Relaxed point defects in Sc2Ge2O7 (Fd-3m)

Each is one defect in a periodic cell, named by the atoms that it adds and removes. Nearby atoms may have rearranged, and its site needn't be the most stable one. Unless it was free, the lattice is the bulk crystal's, which may come from another functional.

One interstitial F atom (FGe16O56Sc16, charge +2, atomic moments summing to 0.9 μB), loosely relaxed in r2SCAN:
89
Lattice="0 9.6072 0 -9.6072 0 0 0 0 9.6072" pbc="T T T"
Ge -4.846 0.007 0.01
Sc -7.101 2.486 0.099
O -1.125 3.495 0.677
O -6.05 8.443 0.804
F -8.49 1.026 1.01
O -1.66 1.107 1.074
O -8.273 4.111 1.065
O -3.533 3.186 1.212
O -0.814 5.922 1.194
O -3.607 6.013 1.203
O -6.35 6.078 1.19
O -8.405 7.948 1.23
O -3.655 8.809 1.207
O -5.628 1.231 1.252
O -5.911 3.669 1.593
O -1.241 8.319 1.552
Sc -0.412 2.323 2.235
Ge -7.134 4.905 2.325
Ge -4.749 2.406 2.418
Ge -0.01 7.143 2.379
Sc -4.807 7.256 2.357
Ge -2.395 9.549 2.362
O -7.977 2.415 2.536
Sc -2.47 4.862 2.466
Sc -7.208 9.538 2.461
O -3.496 1.224 3.181
O -8.472 5.849 3.184
O -1.052 0.713 3.44
O -7.773 3.438 3.483
O -4.009 3.631 3.607
O -1.211 3.592 3.573
O -6.039 5.605 3.63
O -1.231 6.402 3.598
O -8.812 8.316 3.612
O -6.009 8.409 3.601
O -3.205 8.419 3.6
O -5.857 1.599 3.717
O -3.62 6.012 4
O -8.184 0.991 4.181
Sc -4.749 0.01 4.764
Ge -4.819 4.815 4.812
Sc -0.134 4.874 4.843
Ge -2.432 7.214 4.795
Ge -0.011 9.55 4.794
Ge -7.088 2.318 4.934
Sc -2.439 2.472 4.867
Sc -7.178 7.208 4.869
O -6.006 3.621 5.646
O -1.237 8.408 5.576
O -0.82 1.229 5.882
O -8.432 3.176 5.878
O -3.613 1.215 6.001
O -3.596 4.018 5.987
O -8.424 5.98 5.989
O -5.601 6.008 6.007
O -1.625 6.002 5.984
O -3.628 8 5.998
O -8.435 8.77 6.027
O -6.338 1.183 6.121
O -1.214 3.619 6.39
O -6.053 8.38 6.429
Ge -0.013 2.387 7.131
Sc -7.223 4.809 7.219
Ge -2.423 4.811 7.201
Ge -4.825 7.212 7.213
Sc -0.007 7.175 7.177
Ge -7.229 9.586 7.236
Sc -2.475 9.565 7.161
Sc -4.818 2.369 7.254
O -8.496 1.149 7.925
O -3.614 6.014 7.993
O -1.266 1.571 8.303
O -8.811 3.6 8.318
O -1.262 8.353 8.333
O -6.01 3.602 8.438
O -3.221 3.616 8.392
O -1.216 5.588 8.388
O -6.026 6.413 8.402
O -8.056 8.404 8.422
O -4.053 8.428 8.398
O -6.092 0.803 8.485
O -3.679 1.217 8.794
O -8.422 6.017 8.783
Sc -0.099 9.556 9.394
Ge -2.438 2.383 9.531
Ge -9.604 4.791 9.545
Sc -4.767 4.828 9.579
Ge -7.224 7.218 9.597
Sc -2.397 7.161 9.602

One interstitial F atom (FGe32O112Sc32, charge -1), relaxed in r2SCAN:
177
Lattice="-9.6072 0 9.6072 0 9.6072 9.6072 -9.6072 9.6072 0" pbc="T T T"
O -1.596 1.235 1.207
O -3.612 3.198 1.211
O -6.411 5.997 1.211
O -8.373 8.013 1.207
Ge -2.391 0.009 2.389
Sc -0.005 2.409 2.405
Ge -9.6 7.217 2.389
Sc -7.2 9.604 2.405
O -3.602 1.197 3.201
O -8.412 6.006 3.2
O -4.02 3.596 3.613
O -1.218 3.604 3.604
O -6.013 5.589 3.613
O -8.816 8.4 3.61
O -6.005 8.392 3.604
O -10.815 10.4 3.61
O -3.612 5.997 4.011
O -8.418 10.798 4.021
Ge -7.207 2.401 4.806
Sc -2.415 2.401 4.807
Ge -4.809 4.8 4.814
Sc -0.005 4.802 4.799
Sc -7.208 7.194 4.807
Ge -9.614 9.602 4.808
Sc -4.806 9.604 4.799
Ge -7.22 11.996 4.819
O -6.007 3.601 5.61
O -10.811 8.403 5.595
O -6.41 1.203 6.005
O -8.406 3.198 6.005
O -3.603 4.006 6.011
O -11.205 6.007 5.994
O -8.405 5.994 6.005
O -5.602 6.006 6.012
O -1.595 6.001 5.973
O -13.208 8.011 5.994
O -3.608 8.013 5.972
O -8.413 8.807 6.013
O -13.22 10.81 6.005
O -10.408 10.802 6.013
O -6.422 10.798 6.016
O -8.417 12.793 6.016
O -6.01 8.4 6.416
O -10.816 13.205 6.415
Ge -7.197 0.005 7.203
Ge -9.603 2.411 7.203
Ge -12.003 4.814 7.207
Sc -7.19 4.808 7.226
Ge -2.391 4.818 7.198
Ge -14.401 7.213 7.207
Sc -9.602 7.203 7.201
Ge -4.79 7.217 7.199
Sc -12.012 9.613 7.201
Ge -7.209 9.602 7.213
Sc -14.406 12.026 7.227
Ge -9.613 12.007 7.212
Sc -4.807 12.016 7.211
Sc -7.199 14.409 7.211
O -3.571 6.036 7.942
O -8.409 1.2 7.996
O -13.18 6.036 8.006
O -8.413 10.803 8.008
O -1.107 8.501 8.314
O -8.805 3.609 8.409
O -5.976 3.633 8.443
O -10.789 5.607 8.387
O -5.969 6.425 8.431
O -13.608 8.427 8.388
O -10.802 8.414 8.401
O -7.996 8.404 8.411
O -3.976 8.45 8.365
O -15.607 10.411 8.409
O -6.01 10.4 8.414
O -10.811 11.22 8.411
O -12.79 13.244 8.429
O -8.816 13.205 8.414
O -6.005 13.211 8.424
O -10.765 15.238 8.364
O -8.395 6.008 8.803
O -13.208 10.821 8.804
O -3.607 10.842 8.802
O -8.373 15.608 8.801
Sc -2.293 7.307 9.501
Sc -9.569 0.04 9.589
Ge -12.012 2.422 9.611
Sc -14.407 4.809 9.61
Ge -9.608 4.816 9.601
Ge -16.794 7.204 9.611
Sc -12.002 7.214 9.601
Ge -7.201 7.205 9.61
Ge -14.399 9.608 9.601
Sc -9.602 9.614 9.612
Ge -4.789 9.616 9.597
Sc -16.795 12.029 9.64
Ge -12.01 12.016 9.61
Sc -7.207 12.008 9.621
Ge -9.598 14.426 9.597
Sc -14.362 14.465 9.679
O -10.829 3.636 10.4
O -15.579 8.386 10.4
O -5.971 8.386 10.389
O -10.829 13.245 10.39
O -12.994 15.827 10.594
O -8.453 4.021 10.825
O -13.207 6.008 10.807
O -10.406 6.037 10.779
O -6.469 5.992 10.823
O -8.395 8.011 10.808
O -13.179 8.809 10.779
O -3.575 8.872 10.781
O -18.006 10.817 10.82
O -15.194 10.763 10.825
O -11.204 10.822 10.808
O -8.405 10.81 10.82
O -5.601 10.804 10.808
O -13.223 12.748 10.824
O -8.411 13.614 10.809
O -10.342 15.645 10.776
O -10.788 8.427 11.208
O -6.012 13.203 11.226
O -10.765 18.058 11.183
O -15.777 13.046 11.256
F -14.203 14.624 11.801
Sc -12.011 4.809 12.006
Sc -14.406 7.206 12.006
Ge -9.608 7.213 12
Ge -12.002 9.608 12.001
Sc -7.189 9.59 12.006
Ge -14.434 11.981 12.034
Sc -9.626 12.026 12.006
Ge -4.808 12.003 12.014
Ge -16.842 14.388 12.034
Ge -7.213 14.408 12.014
Sc -12.082 14.461 11.96
Sc -14.356 16.75 11.957
O -8.454 5.989 12.795
O -13.226 10.762 12.795
O -10.83 6.415 13.179
O -12.801 8.386 13.179
O -8.804 8.406 13.207
O -5.975 8.373 13.182
O -10.81 10.411 13.207
O -15.632 11.169 13.231
O -6.007 11.206 13.213
O -17.656 13.19 13.231
O -10.844 13.24 13.182
O -8.01 13.208 13.213
O -10.831 16.032 13.176
O -12.79 17.992 13.177
O -13.655 13.047 13.375
O -15.779 15.165 13.378
O -8.406 10.811 13.617
O -13.225 15.6 13.675
Ge -12.012 7.204 14.394
Ge -9.603 9.613 14.404
Sc -12.039 12.028 14.394
Ge -14.435 14.388 14.441
Sc -9.627 14.416 14.395
Sc -16.794 16.782 14.393
Ge -12.01 16.812 14.407
Sc -14.408 19.197 14.397
O -10.807 8.407 15.172
O -15.632 13.189 15.254
O -8.409 8.819 15.615
O -13.22 10.816 15.606
O -10.396 10.806 15.616
O -18.006 15.602 15.605
O -13.227 13.627 15.659
O -15.196 15.596 15.66
O -10.811 13.215 16.011
O -15.607 18.012 16.011
Sc -9.568 7.227 16.774
Sc -11.99 9.646 16.776
O -10.808 11.25 18.015
O -12.802 13.242 18.035
O -15.58 16.022 18.036
O -17.573 18.015 18.014

One interstitial F atom (FGe32O112Sc32, charge +1), relaxed in r2SCAN:
177
Lattice="-9.6072 0 9.6072 0 9.6072 9.6072 -9.6072 9.6072 0" pbc="T T T"
Ge -2.408 2.404 0.009
O -1.684 1.246 1.248
O -3.615 3.22 1.2
O -6.408 6.009 1.206
O -8.366 8.043 1.235
Ge -2.411 0.007 2.405
Ge -4.804 2.403 2.404
Ge -7.203 4.808 2.405
Sc -2.443 4.839 2.424
Sc -0.151 2.462 2.477
Sc -7.345 9.493 2.589
O -3.616 1.199 3.222
O -8.403 6.017 3.191
O -4.014 3.605 3.607
O -1.248 3.642 3.644
O -6.005 5.603 3.612
O -8.866 8.393 3.632
O -6.018 8.398 3.617
O -10.804 10.425 3.612
O -3.598 6.006 4.009
O -8.391 10.786 3.995
Ge -7.202 2.406 4.809
Sc -2.447 2.428 4.844
Sc -9.599 4.801 4.803
Ge -4.802 4.803 4.803
Ge -12.005 7.203 4.805
Sc -7.168 7.169 4.838
Sc -14.398 9.605 4.805
Ge -9.626 9.616 4.834
O -6.005 3.612 5.604
O -10.815 8.41 5.614
O -6.406 1.207 6.011
O -8.404 3.192 6.016
O -3.598 4.01 6.005
O -11.203 6.001 6.002
O -8.4 6.006 6.006
O -5.593 6.008 6.007
O -1.606 6.007 6.007
O -13.22 7.991 5.976
O -3.598 8.003 6.005
O -8.405 8.82 6.011
O -13.205 10.801 6.021
O -10.398 10.818 6.02
O -6.407 10.807 5.995
O -8.406 12.8 5.985
O -6.002 8.402 6.413
O -10.804 13.212 6.426
Ge -12.005 4.804 7.204
Sc -7.17 4.836 7.171
Sc -9.592 7.214 7.216
Ge -4.798 7.213 7.212
Sc -0.018 7.176 7.175
Ge -16.786 9.613 7.219
Sc -11.964 9.612 7.203
Ge -7.196 9.613 7.207
Sc -2.425 9.602 7.195
Sc -14.41 11.964 7.237
Ge -9.587 12.022 7.212
Ge -12.01 14.406 7.214
O -8.365 1.235 8.034
O -13.221 5.976 7.991
O -3.598 6.006 8.004
O -8.384 10.823 8.001
O -8.87 3.631 8.394
O -6.021 3.616 8.4
O -10.816 5.614 8.41
O -6.003 6.412 8.402
O -13.521 8.358 8.357
O -10.774 8.415 8.415
O -7.988 8.415 8.415
O -4.002 8.407 8.408
O -1.22 8.377 8.378
O -15.499 10.362 8.358
O -5.99 10.403 8.403
O -10.768 11.233 8.422
O -12.811 13.203 8.418
O -8.783 13.237 8.393
O -5.988 13.214 8.405
O -10.802 15.2 8.403
O -8.406 6.012 8.818
O -13.139 10.78 8.799
O -3.597 10.807 8.807
O -8.407 15.647 8.824
Sc -7.354 2.589 9.5
Ge -14.316 9.514 9.516
Sc -0.028 9.505 9.512
Sc -14.398 4.802 9.605
Ge -9.627 4.834 9.617
Ge -16.786 7.219 9.612
Sc -11.964 7.202 9.613
Ge -7.196 7.206 9.612
Sc -2.428 7.191 9.598
Sc -9.577 9.615 9.616
Ge -4.796 9.609 9.61
Ge -11.98 12.014 9.614
Sc -7.187 12.016 9.613
Sc -14.393 14.394 9.631
Ge -9.588 14.422 9.602
O -10.805 3.613 10.427
O -15.498 8.351 10.361
O -5.99 8.402 10.402
O -10.786 13.225 10.397
O -8.388 4.009 10.783
O -13.205 6.017 10.801
O -10.4 6.022 10.818
O -6.403 5.994 10.807
O -8.383 7.999 10.823
O -13.135 8.795 10.779
O -3.597 8.804 10.808
O -16.293 10.775 10.778
O -14.877 10.779 10.816
O -11.188 10.825 10.825
O -8.381 10.814 10.815
O -5.585 10.808 10.81
F -18.39 10.85 10.785
O -13.163 12.821 10.833
O -8.398 13.624 10.807
O -13.201 15.606 10.813
O -10.394 15.629 10.795
O -10.765 8.424 11.234
O -15.551 13.222 11.23
O -6.007 13.211 11.221
O -10.784 18.044 11.193
Sc -14.407 7.232 11.966
Ge -9.586 7.212 12.023
Ge -11.979 9.614 12.014
Sc -7.186 9.612 12.016
Sc -9.589 12.009 12.011
Ge -16.797 14.4 12.013
Sc -11.971 14.423 12.008
Sc -14.403 16.811 12.011
Ge -9.617 16.81 12.003
Ge -14.34 12.089 12.091
O -8.404 5.987 12.802
O -13.159 10.835 12.825
O -10.803 6.425 13.214
O -12.81 8.418 13.203
O -8.781 8.394 13.236
O -5.987 8.405 13.215
O -10.784 10.396 13.224
O -15.549 11.232 13.229
O -6.007 11.221 13.212
O -17.62 13.191 13.19
O -10.786 13.211 13.212
O -7.997 13.219 13.219
O -13.552 13.25 13.249
O -15.607 15.196 13.214
O -10.812 16.016 13.201
O -12.778 18.015 13.204
O -8.397 10.807 13.627
O -13.215 15.63 13.622
Sc -9.605 4.821 14.427
Ge -12.009 7.213 14.406
Sc -14.391 9.63 14.397
Ge -9.587 9.601 14.422
Ge -16.798 12.014 14.4
Sc -11.97 12.007 14.423
Ge -14.401 14.428 14.429
Sc -16.799 16.818 14.412
O -10.801 8.402 15.2
O -15.608 13.215 15.198
O -8.405 8.822 15.646
O -13.202 10.812 15.609
O -10.396 10.795 15.628
O -13.215 13.621 15.631
O -18.005 15.611 15.612
O -15.215 15.611 15.61
O -10.812 13.201 16.017
O -15.61 18.004 16.026
Sc -14.403 12.011 16.813
Ge -9.617 12.001 16.81
Sc -16.799 14.412 16.818
Ge -14.398 16.793 16.793
O -10.786 11.191 18.042
O -12.778 13.203 18.017
O -15.611 16.024 18.003
O -17.605 18.048 18.048

One interstitial F atom (FGe32O112Sc32, atomic moments summing to 0.9 μB), relaxed in r2SCAN:
177
Lattice="-9.6072 0 9.6072 0 9.6072 9.6072 -9.6072 9.6072 0" pbc="T T T"
O -1.595 1.236 1.205
O -3.61 3.2 1.208
O -6.41 5.999 1.21
O -8.373 8.014 1.205
Ge -2.391 0.011 2.387
Ge -9.599 7.218 2.387
O -3.599 1.2 3.198
O -8.41 6.008 3.198
O -4.018 3.598 3.61
O -1.215 3.605 3.601
O -6.011 5.59 3.609
O -8.815 8.402 3.607
O -6.004 8.394 3.601
O -10.812 10.399 3.605
O -3.612 5.999 4.008
O -8.417 10.8 4.017
Ge -7.206 2.402 4.804
Sc -2.412 2.403 4.803
Ge -4.807 4.802 4.809
Sc -0.006 4.804 4.798
Sc -7.205 7.195 4.803
Ge -9.611 9.604 4.804
Ge -7.218 11.997 4.815
O -6.004 3.602 5.605
O -10.808 8.405 5.593
O -6.409 1.203 6.004
O -8.405 3.199 6.003
O -3.601 4.009 6.008
O -11.203 6.007 5.992
O -8.403 5.998 6.001
O -5.601 6.007 6.008
O -1.595 6.002 5.972
O -13.208 8.012 5.992
O -3.607 8.014 5.971
O -8.411 8.811 6.009
O -13.217 10.812 6.001
O -10.405 10.804 6.008
O -6.42 10.8 6.014
O -8.415 12.796 6.012
O -6.009 8.402 6.413
O -10.814 13.207 6.412
Ge -7.196 0.005 7.2
Ge -9.602 2.412 7.2
Sc -4.797 2.422 7.219
Ge -12.002 4.815 7.205
Sc -7.186 4.81 7.219
Ge -2.391 4.819 7.195
Ge -14.4 7.213 7.206
Sc -9.601 7.204 7.198
Ge -4.789 7.218 7.196
Sc -12.01 9.614 7.198
Ge -7.207 9.604 7.209
Ge -9.611 12.009 7.209
Sc -7.2 14.411 7.21
O -3.574 6.032 7.941
O -8.405 1.202 7.993
O -13.177 6.037 8.003
O -8.409 10.805 8.004
O -1.108 8.5 8.313
O -8.803 3.607 8.41
O -5.975 3.633 8.439
O -10.788 5.605 8.385
O -5.97 6.426 8.427
O -13.609 8.426 8.388
O -10.801 8.414 8.399
O -7.995 8.406 8.406
O -3.974 8.448 8.366
O -15.607 10.41 8.408
O -6.007 10.399 8.41
O -10.808 11.219 8.407
O -12.788 13.243 8.424
O -8.814 13.207 8.412
O -6.003 13.212 8.419
O -10.767 15.239 8.364
O -8.395 6.009 8.8
O -13.208 10.821 8.8
O -3.607 10.843 8.8
O -8.374 15.61 8.799
Sc -2.293 7.309 9.502
Sc -9.569 0.037 9.589
Ge -12.01 2.423 9.608
Sc -14.406 4.811 9.608
Ge -9.607 4.817 9.599
Ge -16.793 7.206 9.609
Sc -12 7.212 9.598
Ge -7.2 7.207 9.607
Ge -14.398 9.609 9.598
Sc -9.6 9.615 9.609
Ge -4.788 9.618 9.595
Sc -16.796 12.025 9.628
Ge -12.007 12.014 9.606
Sc -7.205 12.01 9.617
Ge -9.597 14.427 9.594
Sc -14.357 14.465 9.672
O -10.826 3.636 10.398
O -15.578 8.388 10.398
O -5.971 8.389 10.387
O -10.826 13.244 10.386
O -12.996 15.829 10.595
O -8.452 4.024 10.823
O -13.207 6.01 10.805
O -10.405 6.038 10.774
O -6.468 5.996 10.824
O -8.394 8.013 10.806
O -13.179 8.815 10.778
O -3.576 8.876 10.781
O -18.005 10.818 10.815
O -15.195 10.765 10.821
O -11.201 10.822 10.807
O -8.403 10.812 10.815
O -5.599 10.807 10.804
O -13.22 12.747 10.819
O -8.41 13.617 10.806
O -10.342 15.641 10.777
O -10.79 8.427 11.208
O -6.012 13.205 11.222
O -10.768 18.056 11.179
O -15.773 13.049 11.251
F -14.199 14.617 11.795
Sc -9.611 2.409 12.009
Sc -12.011 4.811 12.004
Sc -14.406 7.206 12.004
Ge -9.608 7.214 11.999
Sc -16.806 9.606 12.01
Ge -12.001 9.609 11.998
Sc -7.187 9.594 12.003
Ge -14.431 11.981 12.031
Sc -9.621 12.029 12.003
Ge -4.806 12.005 12.011
Ge -16.841 14.391 12.031
Ge -7.211 14.41 12.012
Sc -12.077 14.46 11.954
Sc -14.357 16.749 11.957
O -8.453 5.989 12.793
O -13.223 10.765 12.794
O -10.83 6.415 13.177
O -12.801 8.388 13.177
O -8.803 8.405 13.206
O -5.975 8.374 13.18
O -10.81 10.41 13.206
O -15.63 11.17 13.228
O -6.005 11.208 13.21
O -17.65 13.191 13.226
O -10.841 13.24 13.179
O -8.007 13.21 13.209
O -10.829 16.032 13.176
O -12.789 17.995 13.176
O -13.651 13.05 13.371
O -15.775 15.168 13.373
O -8.405 10.811 13.614
O -13.227 15.604 13.672
Ge -12.011 7.206 14.392
Sc -14.413 9.606 14.405
Ge -9.6 9.613 14.401
Sc -4.799 9.594 14.393
Sc -12.03 12.025 14.394
Ge -14.433 14.39 14.439
Sc -9.622 14.418 14.39
Sc -16.794 16.786 14.393
Ge -12.009 16.813 14.405
O -10.806 8.409 15.17
O -15.629 13.19 15.247
O -8.408 8.823 15.613
O -13.217 10.818 15.603
O -10.394 10.808 15.611
O -18.005 15.604 15.603
O -13.226 13.63 15.657
O -15.195 15.596 15.658
O -10.812 13.213 16.008
O -15.608 18.011 16.009
Sc -9.569 7.225 16.774
Sc -11.991 9.644 16.774
Sc -14.412 12.016 16.815
O -10.806 11.249 18.012
O -12.801 13.242 18.031
O -15.579 16.021 18.035
O -17.572 18.016 18.011

One interstitial Ag atom (AgGe16O56Sc16, charge +1), loosely relaxed in r2SCAN:
89
Lattice="0 9.6072 0 -9.6072 0 0 0 0 9.6072" pbc="T T T"
Sc -0.109 0.033 0.02
Sc -4.766 4.692 0.026
Ge -0.02 4.791 0.017
O -1.234 3.539 0.694
O -6.03 8.398 0.739
O -1.785 0.99 0.972
O -3.796 3.033 0.995
O -5.723 1.171 1.131
O -3.657 8.702 1.125
O -8.465 1.238 1.205
O -6.404 6.03 1.161
O -3.575 5.96 1.208
O -8.399 8.023 1.168
O -8.43 4.062 1.27
O -0.729 5.943 1.307
O -6.056 3.619 1.571
O -1.212 8.326 1.554
Ge -4.949 2.36 2.347
Sc -4.871 7.212 2.289
Ge -2.452 9.453 2.335
Sc -7.229 9.57 2.324
Ge -7.16 4.879 2.395
Ge -9.543 7.249 2.397
Sc -9.252 2.585 2.526
Sc -2.239 5.164 2.542
Ag -2.23 2.551 2.566
O -3.822 0.982 3.001
O -8.339 6.075 3.235
O -1.268 0.679 3.525
O -5.912 5.64 3.55
O -6.007 8.416 3.54
O -6.089 1.587 3.576
O -4.102 3.527 3.562
O -3.233 8.319 3.569
O -8.783 8.492 3.561
O -7.874 3.694 3.654
O -1.118 6.546 3.668
O -1.034 3.784 3.756
O -8.469 1.317 4.032
O -3.478 5.935 4.059
Sc -4.77 0.029 4.677
Ge -0.032 0.043 4.76
Ge -7.18 2.426 4.843
Ge -4.772 4.788 4.767
Ge -2.391 7.245 4.849
Sc -7.156 7.271 4.816
Sc -9.494 4.932 4.895
Sc -2.264 2.587 5.148
O -5.947 3.598 5.611
O -1.23 8.489 5.612
O -3.585 1.237 5.929
O -0.762 1.314 5.935
O -6.41 1.207 5.997
O -8.364 3.266 6.034
O -3.523 4.061 5.97
O -5.564 6.001 5.956
O -3.623 8.022 5.99
O -8.435 8.866 5.963
O -8.328 6.097 6.067
O -1.553 6.073 6.056
O -6.039 8.396 6.369
O -1.136 3.693 6.522
Sc -4.863 2.349 7.168
Ge -9.555 2.427 7.219
Sc -7.154 4.846 7.238
Ge -2.394 4.879 7.237
Ge -4.839 7.206 7.166
Sc -9.579 7.265 7.245
Ge -7.229 9.597 7.168
Sc -2.463 9.572 7.165
O -8.398 1.207 7.986
O -3.624 6.035 7.99
O -1.21 1.59 8.314
O -3.219 3.621 8.342
O -6.047 6.413 8.347
O -6.034 0.777 8.361
O -6.003 3.575 8.394
O -8.026 8.396 8.358
O -4.048 8.401 8.36
O -1.245 8.42 8.387
O -8.786 3.597 8.453
O -1.235 5.641 8.481
O -3.656 1.173 8.675
O -8.438 6.001 8.83
Sc -7.228 2.347 9.532
Ge -2.443 2.364 9.451
Sc -2.497 7.215 9.519
Ge -7.227 7.205 9.557
Ge -4.835 9.602 9.559

One interstitial Ag atom (AgGe16O56Sc16, charge +3), loosely relaxed in r2SCAN:
89
Lattice="0 9.6072 0 -9.6072 0 0 0 0 9.6072" pbc="T T T"
Sc -9.577 0.021 0.009
Sc -7.26 2.388 0.017
Ge -2.42 2.429 0.02
O -5.777 8.139 0.613
O -1.304 3.704 0.841
O -6.456 5.764 0.96
O -3.509 6.033 1.115
O -3.512 8.849 1.105
O -8.448 1.227 1.245
O -1.619 1.247 1.241
O -8.497 3.975 1.231
O -0.625 6.088 1.22
O -8.246 8.066 1.211
O -5.69 0.94 1.277
O -3.678 2.856 1.355
O -1.069 8.458 1.562
O -6.193 3.295 1.8
Ag -4.483 4.485 2.079
Sc -4.712 7.438 2.297
Sc -0.084 2.384 2.432
Ge -7.291 4.782 2.352
Sc -1.948 5.105 2.449
Ge -9.443 7.292 2.399
Ge -2.342 9.558 2.392
Sc -7.329 0.049 2.535
Ge -4.903 2.002 2.516
O -8.121 6.186 3.16
O -3.68 0.921 3.303
O -5.694 5.497 3.293
O -3.014 8.116 3.359
O -1.251 0.804 3.631
O -5.985 8.4 3.582
O -8.796 8.505 3.63
O -6.132 1.458 3.725
O -1.229 3.629 3.652
O -8.035 3.726 3.689
O -0.949 6.431 3.67
O -4.204 3.283 3.819
O -8.499 1.305 4.054
O -3.354 5.742 4.062
Ge -0.044 0.053 4.839
Ge -2.342 7.17 4.788
Sc -4.949 0.054 4.932
Sc -2.43 2.382 4.851
Ge -7.261 2.474 4.854
Ge -4.755 4.776 4.892
Sc -7.27 7.356 4.865
Sc -0.028 4.752 4.953
O -6.103 3.73 5.63
O -1.202 8.415 5.591
O -5.563 6.184 5.723
O -3.617 8.067 5.837
O -0.846 1.22 6.041
O -8.411 6.041 6.006
O -1.573 6.022 6.047
O -8.416 8.88 6.011
O -3.653 1.228 6.052
O -6.459 1.307 6.095
O -8.47 3.214 6.06
O -3.65 3.98 6.123
O -6.036 8.507 6.392
O -1.235 3.615 6.458
Ge -4.801 7.298 7.039
Sc -2.412 0.022 7.17
Ge -7.246 0.055 7.247
Sc -7.352 4.753 7.224
Ge -2.4 4.825 7.234
Sc -0.002 7.242 7.201
Sc -4.834 2.391 7.293
Ge -0.051 2.398 7.251
O -3.617 6.103 7.84
O -8.449 1.222 8.048
O -6.071 6.442 8.156
O -3.97 8.47 8.269
O -1.245 1.651 8.441
O -8.858 3.614 8.431
O -6.053 3.638 8.438
O -8.001 8.418 8.404
O -1.183 8.465 8.384
O -6.042 0.81 8.456
O -3.247 3.718 8.536
O -1.254 5.646 8.462
O -3.655 1.264 8.828
O -8.444 6.019 8.774
Sc -4.855 5.121 9.157
Ge -7.194 7.177 9.543
Ge -4.796 9.569 9.545
Ge -0.02 4.822 9.601
Sc -2.347 7.309 9.551

One interstitial Ag atom (AgGe16O56Sc16, charge -1), loosely relaxed in r2SCAN:
89
Lattice="0 9.6072 0 -9.6072 0 0 0 0 9.6072" pbc="T T T"
Ge -7.123 7.279 0.011
O -1.149 3.679 0.737
O -5.305 1.531 0.838
O -5.889 8.517 0.804
O -3.255 9.118 0.826
O -8.105 1.244 1.143
O -3.55 6.321 1.135
O -8.421 4.12 1.197
O -6.375 6.044 1.227
O -0.698 6.023 1.167
O -8.351 8.029 1.227
O -0.858 0.917 1.58
O -3.927 3.974 1.58
O -1.283 8.2 1.638
O -6.252 3.487 1.655
Sc -2.264 5.047 2.233
Sc -9.368 2.542 2.256
Ge -4.966 2.433 2.397
Ag -2.449 2.383 2.365
Ge -7.218 4.834 2.399
Ge -9.571 7.198 2.393
Ge -2.371 9.456 2.396
Sc -4.869 7.005 2.509
Sc -7.38 9.536 2.5
O -3.979 0.819 2.945
O -8.353 6.06 3.231
O -6.223 1.513 3.468
O -3.278 8.182 3.454
O -8.028 3.656 3.625
O -5.964 5.5 3.598
O -1.152 6.385 3.602
O -6.087 8.311 3.596
O -8.9 8.451 3.594
O -1.167 3.634 3.655
O -1.627 0.602 3.927
O -4.204 3.171 3.928
O -8.613 1.239 3.984
O -3.569 5.799 3.977
Sc -4.809 9.595 4.635
Ge -7.298 2.379 4.774
Ge -4.815 4.675 4.831
Sc -9.596 4.821 4.797
Ge -2.42 7.112 4.766
Ge -0.126 9.593 4.829
Sc -7.207 7.204 4.881
Sc -2.326 2.471 5.074
O -6.121 3.592 5.622
O -1.205 8.283 5.617
O -6.453 1.158 5.905
O -3.65 1.15 5.856
O -1.64 5.902 5.944
O -3.644 7.957 5.894
O -8.494 3.163 5.969
O -8.407 5.999 6.03
O -5.585 5.967 5.98
O -8.44 8.822 5.979
O -0.83 1.17 6.106
O -3.628 3.97 6.101
O -6.056 8.354 6.379
O -1.243 3.554 6.543
Sc -4.869 2.333 7.103
Sc -2.467 9.547 7.109
Sc -7.19 4.807 7.238
Sc -9.575 7.231 7.245
Ge -4.812 7.199 7.153
Ge -7.213 9.594 7.158
Ge -9.585 2.392 7.268
Ge -2.403 4.826 7.257
O -8.358 1.217 7.968
O -3.573 6.06 7.956
O -6.008 0.787 8.314
O -1.138 5.672 8.346
O -4.012 8.406 8.308
O -1.129 8.493 8.347
O -3.612 1.2 8.354
O -8.741 3.65 8.367
O -5.919 3.667 8.353
O -5.969 6.457 8.408
O -7.953 8.425 8.402
O -1.094 1.603 8.535
O -3.2 3.723 8.53
O -8.343 6.054 8.826
Ge -4.719 0.081 9.49
Ge -2.491 2.325 9.521
Sc -7.031 2.403 9.545
Ge -9.569 4.845 9.55
Sc -2.379 7.382 9.547
Sc -9.519 0.114 9.588
Sc -4.686 4.916 9.562
